Computed properties of Al2TeO6 (P-31m)

Al2TeO6 was derived from Al2WO6 (P-31m; itself a constructed crystal) by replacing W by Te.

Method
Structure relaxed by HSE06 in the program VASP. Also run on that structure: RPA@r2SCAN (VASP). Relaxed separately: r2SCAN (VASP).

Computing times, on virtual CPUs of a shared Intel Xeon server
Method | k-points | One run
HSE06 (VASP) | 4×4×4 | not given
r2SCAN (VASP) | 6×6×6 | not given
TASK (GPAW) | 6×6×6 | 2.1 min on 2 CPUs
PBEsol0 (VASP) | 3×3×3 | not given
RPA@r2SCAN (VASP) | n/a | not given
HSE06+BSE (VASP) | 8×8×8 | not given
One run is the wall time to compute the 9-atom cell from scratch, at fixed geometry with those k-points, plus any analysis of its bands, orbitals and charges, which differs between methods. Semilocal runs correct the energies, forces and stresses of HSE06 (VASP) for a coarse k-mesh, and a single run's time leaves them out. The time of a method with +BSE in its name includes its semilocal bands and screening, but not the run whose gap it borrows. The RPA's time for a cell covers about twenty starts of its program, on the primitive cell and several k-meshes, which count as one run.

Spin-orbit coupling is left out of the properties listed below, though the crystal holds Te. The RPA's numerical error is about 5 meV per atom in a crystal with a clear gap and 15 in one without, or at times three times that, so it doesn't resolve smaller differences. The HSE06 k-mesh is coarse, which can put its gap about 0.05 eV off.

Structure
The crystal is trigonal (P-31m). Its primitive cell in JSON:
{"lattice_angstrom": [[4.7514, 0.0, 0.0], [-2.3757, 4.1148, 0.0], [0.0, 0.0, 4.2267]], "species": ["O", "O", "O", "O", "O", "O", "Al", "Al", "Te"], "fractional": [[0.3341, 0.0, 0.2428], [0.6659, 0.0, 0.7572], [0.0, 0.3341, 0.2428], [0.0, 0.6659, 0.7572], [0.6659, 0.6659, 0.2428], [0.3341, 0.3341, 0.7572], [0.3333, 0.6667, 0.0], [0.6667, 0.3333, 0.0], [0.0, 0.0, 0.5]]}

Stability
At 0 K, PBEsol in the program VASP finds no imaginary vibration at the zone centre.

Properties
Method | Band gap (eV) | Formation energy (eV/atom) | Volume per atom (Å³) | Harmonic-mean electron mass (m_e)
HSE06 | 3.76 | −2.187 | 9.18 | n/a
r2SCAN | 2.49 | −2.364 | 9.23 | 0.353
RPA@r2SCAN | n/a | −2.368 | n/a | n/a

In HSE06 the gap is direct; the valence edge is mainly O p; the conduction edge is mainly Te s, O p and O s. PBEsol in the program VASP disagrees on the band gap, giving 1.53 eV. Excitons were added by the Bethe-Salpeter equation (HSE06+BSE, in VASP), on r2SCAN bands moved rigidly to the gap of HSE06. In tests, such excitons' binding energies lay 10 to 90% above those of published calculations. The ions are held still. In a polar crystal their screening weakens the real binding, at times severalfold if it is well under 1 eV. The equation's k-mesh and limited bands can put its refractive index 5% off, or 10% near the absorption edge. HSE06's gap is often 1 to 3 eV too narrow in a wide-gap crystal, and about 1 eV in a thin film, which puts the excitons too low by as much, and an index up to 15% too high. In HSE06+BSE, the lowest direct exciton's binding energy is 0.48 eV, the lowest bright exciton's energy is 3.29 eV and the mean refractive index at 589 nm is 1.94. The binding energy counts from the smallest direct gap, and that exciton is bright.